Relaxed structures from a DFT study of interstitial H near the interface of HfO2 on Si(001)

They can include metastable forms and reference structures, such as a clean host or a free molecule. Learned potentials proposed many of the starting structures, and made any amorphous part.

A periodic cell (H5Hf39O90Si104, charge -1), relaxed in r2SCAN:
238
Lattice="10.8885 0 0 0 10.8885 0 -0.3885 -0.5417 31.6355" pbc="T T T"
O 1.356 9.356 0.152
O 1.208 4.152 0.271
Si 7.657 8.387 0.378
Si 0.178 10.478 0.393
Si 5.388 10.725 0.434
Si 2.419 3.072 0.538
Si -0.006 5.19 0.647
Si 7.469 3.18 0.732
Si 5.849 4.973 0.716
Si 2.417 8.224 0.682
Si 1.251 1.313 1.674
Si 9.348 9.476 1.691
Si 6.564 1.342 1.85
Si 9.323 4.027 1.927
Si 3.995 4.104 1.92
Si 6.715 6.796 1.889
Si 3.952 9.506 1.875
Si 1.161 6.75 1.959
Si 8.04 -0.018 3.113
Si 10.747 2.604 3.146
Si 2.572 0.018 3.172
Si 5.304 8.127 3.225
Si 10.651 8.153 3.199
Si 5.24 2.663 3.282
Si 2.607 5.444 3.265
Si 8.07 5.474 3.293
Si 9.379 1.303 4.545
Si 1.214 4.018 4.529
Si 1.179 9.524 4.518
Si 6.689 9.517 4.527
Si 3.896 1.319 4.625
Si 6.649 4.067 4.575
Si 3.933 6.806 4.62
Si 9.405 6.806 4.653
Si 5.314 -0.038 5.918
Si 10.724 -0.036 5.927
Si 8.026 2.69 5.908
Si 10.78 5.401 5.929
Si 2.541 8.171 5.92
Si 8.011 8.17 5.947
Si 2.549 2.698 5.954
Si 5.29 5.419 5.955
Si 1.187 1.333 7.292
Si 6.664 1.332 7.293
Si 3.925 4.057 7.318
Si 9.391 4.052 7.269
Si 1.226 6.776 7.308
Si 6.655 6.798 7.293
Si 3.932 9.506 7.272
Si 9.375 9.505 7.319
Si 2.578 -0.016 8.623
Si 8.034 5.427 8.616
Si 5.274 8.141 8.644
Si 8.016 -0.024 8.681
Si 5.3 2.689 8.665
Si 10.733 2.701 8.65
Si 2.579 5.424 8.691
Si 10.735 8.131 8.666
Si 3.91 1.326 10.02
Si 9.386 1.355 10.025
Si 1.204 4.041 10.036
Si 6.683 4.084 9.985
Si 3.959 6.782 10.042
Si 9.375 6.756 10.025
Si 1.239 9.507 9.99
Si 6.617 9.498 10.023
Si -0.098 -0.001 11.347
Si 5.261 -0.021 11.394
Si 2.575 2.692 11.407
Si 8.026 2.738 11.361
Si 5.317 5.392 11.384
Si 10.742 5.404 11.403
Si 7.959 8.089 11.357
Si 2.589 8.161 11.371
Si 9.366 9.501 12.575
Si 6.561 1.469 12.672
Si 1.265 6.768 12.715
Si 1.237 1.328 12.808
Si 3.994 4.008 12.755
Si 9.384 4.054 12.797
Si 6.645 6.721 12.807
Si 3.912 9.498 12.797
Si 8.003 0.064 13.791
Si 10.681 8.123 13.934
Si 2.683 5.416 14.081
Si 5.244 8.086 14.141
Si 2.55 -0.059 14.213
Si 5.144 2.571 14.231
Si -0.095 2.726 14.174
Si 7.995 5.343 14.211
Si 6.713 9.602 15.136
Si 9.263 1.319 15.298
Si 9.476 6.746 15.392
Si 1.099 9.383 15.391
Si 1.351 4.104 15.509
Si 6.564 3.978 15.556
Si 3.942 6.73 15.642
Si 3.654 0.988 16.033
Si 8.137 8.335 16.414
Si 10.341 10.587 16.546
Si 1.987 7.619 16.648
Si 0.35 5.861 16.705
Si 5.607 -0.058 16.784
Si 7.691 2.298 16.765
Si 2.905 3.005 16.969
Si 5.192 5.203 17.087
H 2.821 0.189 17.177
O 9.186 9.482 17.2
O 6.677 1.094 17.326
O 7.021 7.626 17.319
O 4.076 4.039 17.589
O 10.6 0.42 18.012
H 8.393 2.851 17.952
H 2.152 8.082 18.045
O 5.157 9.811 18.018
O -0.022 5.406 18.214
O 2.322 2.56 18.444
O 5.773 5.758 18.526
Hf 5.99 7.994 19.003
Hf 9.225 10.23 19.299
Hf 0.997 1.391 19.442
O 7.722 8.973 19.41
O 3.908 7.891 19.567
Hf 3.667 10.01 19.639
O 1.641 10.282 19.576
O 10.557 2.821 19.786
O 8.064 0.889 19.878
O 4.296 1.076 19.877
O 8.575 6.153 19.851
O 5.939 3.019 20.025
Hf 10.103 4.85 19.95
Hf 3.89 3.192 20.153
O 10.109 8.747 20.306
Hf 6.814 4.968 20.424
O 2.456 4.595 20.503
O 8.482 3.773 20.627
O 5.459 9.761 20.63
Hf 6.214 0.932 20.744
O 10.471 0.381 20.78
O 6.508 7.141 20.753
O 4.798 5.076 21.029
O 2.059 1.968 21.077
Hf 3.329 6.632 21.121
Hf 8.372 7.854 21.17
Hf 9.199 2.01 21.362
O 0.312 5.275 21.543
Hf 0.86 9.584 21.467
O 1.507 7.645 21.579
O 2.956 10.085 21.61
O 7.617 9.887 21.885
O 7.299 1.953 22.165
O 4.013 2.901 22.213
Hf 1.65 3.816 22.282
O 4.407 7.676 22.329
O 9.12 6.354 22.426
O 6.882 4.951 22.482
O 5.234 0.509 22.633
O -0.242 2.828 22.559
Hf 3.188 0.883 22.718
Hf 5.684 9.127 22.719
O 3.028 5.447 22.933
O 10.168 8.738 22.858
Hf 0.144 6.77 22.992
Hf 4.999 4.531 23.196
O 1.065 -0.247 23.263
O 7.395 7.967 23.257
O 9.201 0.775 23.401
O 2.027 2.262 23.683
Hf 8.605 9.756 23.709
Hf 7.813 6.015 24.008
Hf 0.197 1.483 24.078
Hf 6.777 1.498 24.069
O 0.855 5.048 24.056
O 1.628 7.736 24.345
O 5.973 3.253 24.381
O 6.648 10.368 24.423
O 3.299 -0.244 24.48
O 5.705 5.993 24.509
O 4.955 8.592 24.75
O 9.927 6.661 24.842
Hf 2.612 5.999 24.938
O 3.648 4.24 25.086
O 8.535 4.423 25.207
Hf 1.656 9.59 25.245
O 0.235 2.863 25.536
O 5.122 1.349 25.588
O 8.843 9.619 25.705
O 0.72 0.406 25.793
O 7.979 1.518 25.762
Hf 10.505 4.809 25.76
O 7.639 7.037 25.847
Hf 4.789 10.283 25.872
Hf 5.662 7.261 26.086
Hf 4.37 2.999 26.399
O 1.401 5.656 26.54
O 3.65 6.831 26.492
Hf 9.398 7.777 26.563
O 0.339 8.717 26.725
Hf 7.788 3.292 26.836
O 3.055 9.491 26.773
O 5.929 4.191 26.888
O 6.228 9.209 27.045
Hf 8.001 -0.125 27.303
O 2.497 2.697 27.341
Hf 0.471 1.83 27.352
O 9.764 3.384 27.354
O 9.888 5.997 27.51
O 4.492 0.334 27.933
O 9.815 0.497 27.861
O 7.097 1.713 28.021
Hf 2.313 6.661 28.107
O 6.102 6.742 28.112
O 8.889 8.899 28.216
O 1.432 0.222 28.546
O 7.819 4.337 28.736
O 3.662 5.294 28.687
Hf -0.073 9.722 28.677
O 4.724 2.96 28.763
Hf 3.122 9.929 28.778
Hf 5.847 4.896 28.872
Hf 10.075 4.627 29.016
O 1.644 8.459 28.986
O 0.52 2.975 29.091
O 6.939 -0.432 29.185
Hf 2.495 3.62 29.154
O 1.187 5.365 29.181
Hf 6.38 8.489 29.171
Hf 5.629 1.174 29.273
O 4.402 8.483 29.269
O 7.503 7.365 30.487
O 10.219 10.233 30.513
O 4.461 0.004 30.67
O 2.781 2.427 30.735
O 5.376 4.866 30.796
H 7.29 2.296 30.89
O 9.773 5.114 30.917
H 2.679 7.003 31.162
O 6.115 9.033 31.588

A periodic cell (H5Hf39O90Si104, charge -1), relaxed in r2SCAN:
238
Lattice="10.8885 0 0 0 10.8885 0 -0.3885 -0.5417 31.6355" pbc="T T T"
O 1.34 9.342 0.152
O 1.197 4.14 0.268
Si 7.644 8.375 0.376
Si 0.166 10.469 0.393
Si 5.371 10.71 0.428
Si 2.41 3.063 0.534
Si 10.873 5.18 0.647
Si 7.454 3.17 0.729
Si 5.835 4.964 0.717
Si 2.402 8.212 0.681
Si 1.241 1.303 1.671
Si 9.334 9.466 1.688
Si 6.549 1.329 1.842
Si 9.311 4.016 1.922
Si 3.982 4.094 1.92
Si 6.703 6.785 1.889
Si 3.938 9.493 1.873
Si 1.149 6.738 1.961
Si 8.025 -0.03 3.108
Si 10.735 2.592 3.142
Si 2.559 0.006 3.17
Si 5.291 8.115 3.224
Si 10.637 8.142 3.196
Si 5.226 2.649 3.278
Si 2.595 5.432 3.266
Si 8.058 5.461 3.291
Si 9.366 1.291 4.54
Si 1.201 4.005 4.528
Si 1.166 9.512 4.517
Si 6.676 9.504 4.525
Si 3.884 1.305 4.622
Si 6.636 4.052 4.571
Si 3.921 6.794 4.62
Si 9.393 6.793 4.65
Si 5.3 -0.052 5.915
Si 10.71 -0.049 5.925
Si 8.013 2.676 5.904
Si 10.768 5.389 5.927
Si 2.528 8.158 5.919
Si 7.998 8.157 5.944
Si 2.536 2.684 5.95
Si 5.277 5.404 5.952
Si 1.175 1.32 7.289
Si 6.651 1.316 7.288
Si 3.909 4.043 7.314
Si 9.377 4.04 7.265
Si 1.213 6.763 7.308
Si 6.644 6.783 7.288
Si 3.92 9.491 7.272
Si 9.362 9.492 7.317
Si 2.561 -0.034 8.622
Si 10.722 2.691 8.645
Si 8.024 5.416 8.615
Si 5.265 8.124 8.639
Si 8 -0.038 8.679
Si 5.285 2.673 8.656
Si 2.565 5.408 8.691
Si 10.722 8.119 8.667
Si 3.898 1.311 10.01
Si 9.379 1.34 10.014
Si 1.183 4.032 10.04
Si 6.668 4.068 9.974
Si 9.365 6.743 10.028
Si 3.944 6.771 10.038
Si 1.223 9.492 9.997
Si 6.609 9.474 10.021
Si -0.11 -0.006 11.349
Si 8.033 2.739 11.342
Si 5.231 -0.058 11.379
Si 2.544 2.659 11.395
Si 5.314 5.389 11.371
Si 10.726 5.397 11.418
Si 2.582 8.149 11.374
Si 7.953 8.072 11.366
Si 6.593 1.41 12.608
Si 9.368 9.485 12.584
Si 3.942 4.022 12.71
Si 1.257 6.762 12.731
Si 1.236 1.294 12.821
Si 9.36 4.052 12.81
Si 6.638 6.699 12.812
Si 3.871 9.502 12.81
Si 7.999 0.033 13.808
Si 10.711 8.151 13.961
Si 5.297 2.7 14.088
Si 2.658 5.398 14.104
Si 5.222 8.07 14.11
Si -0.109 2.714 14.154
Si 2.65 0.047 14.271
Si 7.969 5.324 14.25
Si 6.691 9.555 15.128
Si 9.272 1.306 15.29
Si 9.475 6.757 15.386
Si 1.166 9.44 15.399
Si 1.285 4.1 15.523
Si 3.943 6.731 15.63
Si 6.557 3.929 15.67
Si 4.178 1.484 15.781
Si 8.14 8.332 16.411
Si 10.357 10.58 16.538
Si 1.995 7.628 16.636
H 5.205 2.428 16.73
Si 0.335 5.888 16.703
Si 5.639 -0.082 16.783
Si 7.712 2.212 16.802
Si 2.891 3.048 16.941
Si 5.127 5.216 17.123
O 9.206 9.468 17.192
O 7.024 7.641 17.335
O 6.884 0.866 17.374
O 3.88 4.213 17.666
O 10.599 0.426 18.007
H 8.408 2.796 17.977
H 2.19 8.063 18.039
O 5.053 9.83 18
O -0.019 5.437 18.221
O 2.379 2.382 18.363
O 5.763 5.772 18.542
Hf 5.981 7.99 19.007
Hf 9.206 10.247 19.275
Hf 0.983 1.398 19.45
O 7.7 8.998 19.413
O 1.674 10.302 19.54
O 3.907 7.884 19.585
Hf 3.679 9.991 19.701
O 10.566 2.846 19.786
O 8.076 0.905 19.913
O 4.313 1.061 19.928
Hf 10.106 4.869 19.949
O 8.573 6.168 19.851
O 5.945 3.022 20.023
Hf 3.902 3.179 20.151
O 10.099 8.769 20.283
Hf 6.812 4.973 20.428
O 2.453 4.568 20.495
O 8.486 3.786 20.634
O 5.469 9.745 20.654
O 10.478 0.389 20.775
Hf 6.227 0.919 20.774
O 6.51 7.146 20.756
O 4.795 5.074 21.035
O 2.063 1.966 21.074
Hf 3.323 6.622 21.127
Hf 8.376 7.866 21.164
Hf 9.196 2.025 21.37
O 0.322 5.281 21.543
Hf 0.842 9.591 21.462
O 1.498 7.653 21.571
O 2.936 10.077 21.636
O 7.605 9.906 21.9
O 7.297 1.968 22.184
O 4.021 2.897 22.216
Hf 1.65 3.813 22.278
O 4.4 7.671 22.333
O 9.119 6.357 22.42
O 6.88 4.949 22.486
O -0.236 2.832 22.563
O 5.236 0.501 22.653
Hf 3.192 0.887 22.723
Hf 5.686 9.115 22.742
O 10.157 8.739 22.832
O 3.021 5.443 22.932
Hf 0.143 6.772 22.989
Hf 4.996 4.532 23.2
O 1.047 -0.254 23.269
O 7.399 7.971 23.257
O 9.204 0.78 23.402
O 2.03 2.259 23.684
Hf 8.606 9.764 23.712
Hf 7.816 6.016 24.008
Hf 0.197 1.484 24.082
Hf 6.772 1.499 24.086
O 0.851 5.051 24.058
O 1.624 7.739 24.34
O 5.96 3.253 24.398
O 6.655 10.367 24.44
O 3.294 -0.241 24.485
O 5.708 5.996 24.51
O 9.925 6.665 24.838
O 4.953 8.593 24.755
Hf 2.607 6.003 24.94
O 3.645 4.247 25.086
O 8.534 4.425 25.209
Hf 1.653 9.591 25.249
O 0.238 2.867 25.538
O 5.122 1.345 25.599
O 8.85 9.622 25.706
O 0.72 0.409 25.797
O 7.983 1.522 25.767
Hf 10.505 4.812 25.761
O 7.64 7.042 25.846
Hf 4.781 10.282 25.884
Hf 5.663 7.259 26.091
Hf 4.375 3.006 26.396
O 1.4 5.664 26.543
O 3.65 6.834 26.49
Hf 9.399 7.778 26.565
O 0.339 8.718 26.726
Hf 7.791 3.295 26.844
O 3.049 9.493 26.779
O 5.932 4.196 26.892
O 6.224 9.205 27.05
Hf 8.001 -0.127 27.306
O 2.501 2.7 27.34
Hf 0.473 1.833 27.355
O 9.766 3.387 27.357
O 9.886 5.999 27.51
O 4.491 0.328 27.94
O 9.813 0.501 27.863
O 7.094 1.71 28.023
Hf 2.321 6.668 28.111
O 6.105 6.738 28.113
O 8.889 8.902 28.215
O 1.43 0.225 28.549
O 7.82 4.334 28.742
O 3.666 5.294 28.682
Hf -0.075 9.724 28.679
O 4.727 2.958 28.764
Hf 3.118 9.932 28.792
Hf 5.849 4.894 28.878
Hf 10.082 4.63 29.017
O 1.638 8.463 28.991
O 0.524 2.978 29.091
O 6.934 -0.436 29.188
Hf 2.5 3.622 29.153
O 1.192 5.369 29.181
Hf 6.366 8.486 29.174
Hf 5.629 1.172 29.277
O 4.385 8.461 29.255
O 7.491 7.355 30.483
O 10.213 10.231 30.513
O 4.441 -0.018 30.658
O 2.778 2.423 30.733
O 5.363 4.862 30.797
H 7.274 2.289 30.885
O 9.77 5.113 30.916
H 2.664 6.991 31.16
O 6.098 9.018 31.578

A periodic cell (H5Hf39O90Si104, net moment 1 μB), relaxed in r2SCAN:
238
Lattice="10.8885 0 0 0 10.8885 0 -0.3885 -0.5417 31.6355" pbc="T T T"
O 1.335 9.341 0.155
O 1.197 4.142 0.269
Si 7.645 8.376 0.377
Si 0.167 10.473 0.397
Si 5.368 10.707 0.424
Si 2.411 3.066 0.535
Si 10.874 5.183 0.647
Si 7.452 3.172 0.729
Si 5.834 4.966 0.717
Si 2.399 8.212 0.68
Si 1.242 1.306 1.672
Si 9.333 9.47 1.689
Si 6.544 1.331 1.838
Si 9.31 4.018 1.92
Si 3.981 4.098 1.921
Si 6.702 6.787 1.889
Si 3.935 9.494 1.871
Si 1.147 6.74 1.963
Si 8.021 -0.027 3.105
Si 10.733 2.595 3.139
Si 2.558 0.008 3.169
Si 5.289 8.117 3.221
Si 10.635 8.144 3.196
Si 5.224 2.651 3.278
Si 2.593 5.435 3.266
Si 8.057 5.463 3.29
Si 9.363 1.295 4.536
Si 1.198 4.008 4.525
Si 1.163 9.515 4.515
Si 6.673 9.507 4.521
Si 3.881 1.307 4.621
Si 6.634 4.056 4.569
Si 3.919 6.798 4.617
Si 9.39 6.796 4.649
Si 5.297 -0.051 5.912
Si 10.706 -0.045 5.92
Si 2.531 2.686 5.947
Si 8.012 2.68 5.901
Si 5.275 5.409 5.948
Si 10.765 5.391 5.924
Si 2.525 8.161 5.915
Si 7.993 8.16 5.94
Si 1.168 1.324 7.286
Si 6.646 1.32 7.282
Si 3.906 4.046 7.307
Si 9.375 4.043 7.263
Si 1.21 6.765 7.302
Si 6.64 6.787 7.287
Si 3.917 9.493 7.269
Si 9.357 9.496 7.312
Si 2.558 -0.03 8.614
Si 10.715 2.693 8.646
Si 8.02 5.419 8.61
Si 5.26 8.127 8.641
Si 7.993 -0.035 8.672
Si 5.283 2.679 8.65
Si 2.561 5.409 8.683
Si 10.718 8.121 8.657
Si 3.893 1.318 10.002
Si 9.363 1.344 10.013
Si 1.182 4.037 10.035
Si 6.665 4.072 9.971
Si 9.36 6.748 10.019
Si 3.941 6.764 10.034
Si 1.22 9.495 9.982
Si 6.605 9.482 10.02
Si -0.126 -0.016 11.331
Si 8.018 2.743 11.35
Si 5.23 -0.038 11.376
Si 2.55 2.669 11.391
Si 5.312 5.384 11.375
Si 10.723 5.403 11.407
Si 2.567 8.141 11.358
Si 7.95 8.078 11.359
Si 6.58 1.421 12.636
Si 9.361 9.487 12.58
Si 3.94 4.025 12.727
Si 1.246 6.766 12.724
Si 1.198 1.318 12.786
Si 9.364 4.055 12.8
Si 6.632 6.71 12.805
Si 3.889 9.479 12.778
Si 8.002 0.041 13.803
Si 10.69 8.139 13.957
Si 5.28 2.706 14.147
Si 2.657 5.418 14.094
Si 5.229 8.079 14.119
Si 2.533 -0.05 14.179
Si -0.116 2.722 14.16
Si 7.994 5.355 14.226
Si 6.714 9.557 15.127
Si 9.257 1.317 15.292
Si 9.481 6.753 15.414
Si 1.121 9.41 15.428
Si 1.313 4.096 15.501
Si 4.01 1.303 15.593
Si 6.588 4.009 15.645
Si 3.938 6.745 15.624
Si 8.135 8.329 16.432
Si 10.335 10.599 16.555
Si 5.603 -0.075 16.734
Si 0.351 5.865 16.717
Si 1.996 7.618 16.657
Si 7.702 2.263 16.789
Si 2.909 3.018 16.913
H 4.452 2.013 17.015
Si 5.132 5.248 17.11
O 9.19 9.482 17.197
O 6.716 1.02 17.313
O 6.996 7.651 17.332
O 3.924 4.17 17.583
O 10.592 0.431 18.016
H 8.398 2.806 17.981
O 5.02 9.872 17.963
H 2.185 8.058 18.058
O -0.01 5.415 18.226
O 2.35 2.337 18.284
O 5.738 5.782 18.539
Hf 5.979 8.003 19.033
Hf 9.227 10.239 19.301
O 7.717 8.991 19.408
Hf 0.994 1.404 19.46
O 1.675 10.302 19.537
O 3.909 7.892 19.58
Hf 3.678 10.002 19.703
O 10.573 2.845 19.786
O 8.578 6.159 19.846
O 8.084 0.904 19.885
O 4.332 1.064 19.928
O 5.97 3.025 20.015
Hf 10.113 4.866 19.968
Hf 3.939 3.175 20.215
O 10.115 8.754 20.299
Hf 6.828 4.965 20.444
O 2.477 4.562 20.492
O 5.487 9.731 20.625
O 8.502 3.784 20.654
O 10.487 0.386 20.779
Hf 6.246 0.894 20.774
O 6.519 7.138 20.753
O 2.088 1.975 21.068
O 4.813 5.066 21.054
Hf 3.335 6.623 21.137
Hf 8.385 7.86 21.172
Hf 9.206 2.017 21.381
O 0.343 5.288 21.544
Hf 0.857 9.588 21.474
O 1.519 7.654 21.577
O 2.95 10.075 21.631
O 7.62 9.912 21.888
O 7.304 1.951 22.18
O 4.055 2.883 22.242
Hf 1.658 3.82 22.287
O 4.417 7.674 22.332
O 9.138 6.361 22.417
O 6.902 4.952 22.494
O 5.243 0.474 22.646
O -0.226 2.835 22.56
Hf 3.198 0.873 22.745
O 10.183 8.748 22.847
Hf 5.699 9.118 22.753
O 3.036 5.441 22.935
Hf 0.161 6.777 23
Hf 5.02 4.538 23.225
O 7.419 7.976 23.248
O 1.075 -0.236 23.26
O 9.221 0.782 23.396
O 2.04 2.268 23.681
Hf 8.621 9.768 23.718
Hf 7.839 6.02 24.017
Hf 0.209 1.489 24.089
Hf 6.786 1.499 24.093
O 0.865 5.052 24.06
O 1.64 7.741 24.345
O 5.996 3.26 24.405
O 6.676 10.366 24.437
O 3.305 -0.243 24.493
O 5.73 6.004 24.514
O 9.938 6.668 24.84
O 4.97 8.6 24.755
Hf 2.621 6.003 24.95
O 3.669 4.25 25.093
O 8.551 4.431 25.213
Hf 1.663 9.587 25.268
O 0.255 2.871 25.542
O 5.13 1.348 25.59
O 8.87 9.627 25.706
O 0.729 0.409 25.796
O 8 1.524 25.764
Hf 10.52 4.814 25.769
O 7.656 7.054 25.843
Hf 4.792 10.285 25.894
Hf 5.679 7.266 26.099
Hf 4.386 3.004 26.411
O 1.415 5.669 26.548
O 3.665 6.841 26.491
Hf 9.414 7.781 26.573
O 0.355 8.717 26.734
Hf 7.802 3.298 26.845
O 3.061 9.497 26.787
O 5.944 4.198 26.897
O 6.236 9.208 27.051
Hf 8.017 -0.125 27.311
O 2.513 2.704 27.345
Hf 0.485 1.835 27.362
O 9.779 3.391 27.358
O 9.898 6.001 27.512
O 4.502 0.334 27.94
O 9.826 0.505 27.867
O 7.101 1.709 28.017
Hf 2.339 6.677 28.121
O 6.124 6.741 28.113
O 8.902 8.907 28.217
O 1.442 0.229 28.551
O 7.832 4.333 28.743
O 3.681 5.297 28.681
Hf -0.062 9.73 28.69
O 4.74 2.96 28.766
Hf 3.132 9.939 28.808
Hf 5.864 4.898 28.881
Hf 10.094 4.633 29.021
O 1.65 8.472 29.002
O 0.536 2.984 29.094
O 6.945 -0.434 29.192
Hf 2.512 3.628 29.158
O 1.206 5.376 29.184
O 4.391 8.454 29.244
Hf 6.375 8.487 29.179
Hf 5.643 1.174 29.28
O 7.497 7.354 30.486
O 10.216 10.241 30.518
O 4.436 -0.027 30.649
O 2.785 2.428 30.737
O 5.367 4.864 30.799
H 7.274 2.291 30.885
O 9.775 5.119 30.917
H 2.661 6.992 31.159
O 6.097 9.017 31.576

A periodic cell (H5Hf39O90Si104, charge -1), relaxed in r2SCAN:
238
Lattice="10.8885 0 0 0 10.8885 0 -0.3885 -0.5417 31.6355" pbc="T T T"
O 1.329 9.369 0.166
O 1.169 4.16 0.277
Si 7.635 8.414 0.387
Si 0.145 10.488 0.381
Si 5.357 10.736 0.432
Si 2.395 3.098 0.527
Si 10.849 5.21 0.629
Si 7.431 3.198 0.735
Si 5.822 4.998 0.708
Si 2.387 8.235 0.693
Si 1.217 1.334 1.657
Si 9.318 9.502 1.7
Si 6.52 1.363 1.851
Si 3.961 4.133 1.915
Si 9.287 4.054 1.918
Si 6.681 6.82 1.889
Si 3.918 9.525 1.879
Si 1.118 6.765 1.961
Si 7.999 0.005 3.114
Si 10.709 2.624 3.134
Si 2.528 0.038 3.167
Si 5.266 8.145 3.228
Si 10.613 8.172 3.203
Si 5.197 2.687 3.282
Si 2.567 5.462 3.265
Si 8.03 5.494 3.292
Si 9.337 1.331 4.542
Si 1.17 4.037 4.526
Si 1.137 9.547 4.521
Si 6.646 9.539 4.529
Si 3.848 1.342 4.622
Si 6.605 4.09 4.576
Si 3.889 6.828 4.621
Si 9.359 6.828 4.655
Si 5.264 -0.017 5.917
Si 10.675 -0.013 5.928
Si 7.981 2.713 5.908
Si 10.734 5.42 5.928
Si 2.495 8.191 5.923
Si 7.962 8.191 5.949
Si 2.499 2.717 5.955
Si 5.243 5.44 5.956
Si 1.136 1.356 7.296
Si 6.61 1.356 7.29
Si 3.872 4.079 7.318
Si 9.341 4.077 7.272
Si 1.175 6.798 7.309
Si 6.604 6.822 7.296
Si 3.883 9.527 7.278
Si 9.322 9.53 7.322
Si 2.521 0 8.629
Si 7.985 5.454 8.62
Si 7.954 0 8.682
Si 5.244 2.71 8.665
Si 10.68 2.725 8.655
Si 2.525 5.443 8.693
Si 5.223 8.161 8.652
Si 10.679 8.151 8.668
Si 3.854 1.346 10.021
Si 9.326 1.377 10.023
Si 1.142 4.072 10.045
Si 6.626 4.111 9.981
Si 3.896 6.805 10.047
Si 9.319 6.783 10.036
Si 1.176 9.526 9.996
Si 6.563 9.519 10.032
Si 10.715 0.013 11.35
Si 5.186 -0.014 11.402
Si 2.5 2.698 11.403
Si 7.981 2.779 11.354
Si 5.271 5.428 11.383
Si 10.683 5.435 11.423
Si 7.91 8.122 11.373
Si 2.516 8.172 11.379
Si 6.553 1.452 12.636
Si 9.317 9.521 12.615
Si 3.896 4.061 12.721
Si 1.143 1.347 12.806
Si 9.324 4.086 12.813
Si 1.194 6.799 12.754
Si 6.583 6.768 12.815
Si 3.823 9.507 12.808
Si 7.96 0.083 13.84
Si 10.64 8.172 14.005
Si 5.223 2.717 14.122
Si 2.61 5.434 14.105
Si 2.468 -0.017 14.215
Si -0.174 2.744 14.193
Si 7.959 5.416 14.214
Si 5.171 8.114 14.156
Si 6.63 9.634 15.156
Si 9.214 1.338 15.362
Si 3.91 1.323 15.542
Si 1.278 4.109 15.524
Si 9.412 6.798 15.469
Si 1.04 9.453 15.497
Si 6.546 4.06 15.574
Si 3.882 6.742 15.653
Si 8.015 8.372 16.464
Si 0.316 5.883 16.735
Si 1.949 7.643 16.676
Si 10.225 10.6 16.682
Si 5.486 0.022 16.752
Si 7.622 2.357 16.777
Si 2.868 2.95 16.901
Si 5.104 5.196 17.1
O 6.79 7.651 17.218
O 9.027 9.532 17.236
O 6.524 1.215 17.276
O 4 4.002 17.562
O 4.887 9.92 17.924
H 8.297 2.936 17.966
O 10.488 0.385 18.149
H 2.148 8.038 18.087
O 0.04 5.397 18.245
O 2.327 2.259 18.271
O 5.724 5.708 18.53
Hf 5.991 7.858 19.066
H 6.999 -0.267 19.183
O 7.835 8.595 19.321
Hf 0.977 1.328 19.483
O 1.737 10.262 19.525
Hf 8.957 10.281 19.481
O 3.915 7.82 19.593
Hf 3.727 9.95 19.715
O 8.612 6.045 19.786
O 8.314 1.276 19.881
O -0.212 2.857 19.853
O 4.405 1.006 19.954
O 6.038 2.986 19.973
Hf 10.186 4.819 20
Hf 4.015 3.114 20.213
O 10.174 8.75 20.225
O 2.551 4.513 20.468
Hf 6.901 4.884 20.476
Hf 6.395 0.84 20.619
O 5.532 9.577 20.671
O 8.605 3.813 20.836
O 6.554 6.982 20.763
O 10.561 0.374 20.881
O 2.162 1.924 21.072
O 4.868 4.992 21.08
Hf 3.34 6.538 21.116
Hf 8.487 7.765 21.08
Hf 0.844 9.535 21.425
Hf 9.264 2.019 21.491
O 8.033 9.995 21.527
O 0.447 5.247 21.552
O 1.562 7.596 21.559
O 2.958 10.031 21.65
O 7.322 1.897 22.188
O 4.12 2.838 22.248
Hf 1.732 3.744 22.278
O 9.187 6.262 22.39
O 4.402 7.586 22.371
O 6.93 4.876 22.545
O 5.287 0.4 22.603
O -0.107 2.834 22.631
Hf 3.285 0.831 22.694
Hf 5.645 9.04 22.73
O 10.206 8.64 22.776
O 3.067 5.377 22.937
Hf 0.214 6.725 22.977
O 7.448 8.023 23.064
Hf 5.044 4.496 23.231
O 1.025 -0.361 23.332
O 9.282 0.816 23.427
Hf 8.693 9.782 23.589
O 2.135 2.189 23.7
Hf 6.768 1.441 24.047
Hf 7.876 6.025 23.969
Hf 0.294 1.448 24.105
O 0.904 5.018 24.077
O 6.811 10.299 24.243
O 1.661 7.696 24.338
O 3.316 -0.322 24.467
O 5.969 3.206 24.48
O 5.754 5.993 24.502
O 9.964 6.642 24.812
O 5.013 8.601 24.761
Hf 2.639 5.971 24.94
O 3.684 4.226 25.101
O 8.553 4.436 25.187
Hf 1.654 9.565 25.215
O 5.135 1.253 25.569
O 0.291 2.852 25.551
O 8.968 9.632 25.605
O 7.987 1.489 25.739
Hf 10.537 4.796 25.746
O 0.801 0.4 25.842
O 7.675 7.113 25.753
Hf 4.721 10.239 25.936
Hf 5.705 7.242 26.075
Hf 4.435 2.963 26.364
O 1.428 5.65 26.544
O 3.682 6.84 26.476
Hf 9.443 7.79 26.508
O 0.386 8.684 26.747
Hf 7.804 3.285 26.798
O 3.037 9.49 26.814
O 5.948 4.199 26.89
O 6.28 9.238 27.01
Hf 8.029 -0.126 27.235
O 2.551 2.689 27.337
O 9.772 3.375 27.34
Hf 0.506 1.828 27.362
O 9.897 5.998 27.478
O 9.834 0.492 27.84
O 4.489 0.335 27.952
O 7.092 1.704 27.974
Hf 2.336 6.684 28.094
O 6.174 6.746 28.084
O 8.893 8.899 28.157
O 1.439 0.224 28.59
O 7.837 4.326 28.72
O 3.691 5.321 28.679
Hf -0.06 9.719 28.663
O 4.765 2.967 28.779
Hf 3.133 9.938 28.84
Hf 5.877 4.9 28.864
Hf 10.094 4.638 28.987
O 1.668 8.466 29.023
O 0.551 3.002 29.074
Hf 2.533 3.642 29.128
Hf 6.431 8.503 29.138
O 6.971 -0.421 29.175
O 1.21 5.388 29.17
O 4.452 8.488 29.233
Hf 5.661 1.173 29.262
O 7.51 7.399 30.499
O 10.189 10.211 30.496
O 4.431 -0.005 30.656
O 2.774 2.468 30.735
O 5.385 4.893 30.789
H 7.26 2.308 30.894
O 9.765 5.13 30.888
H 2.656 7.009 31.181
O 6.098 9.057 31.607
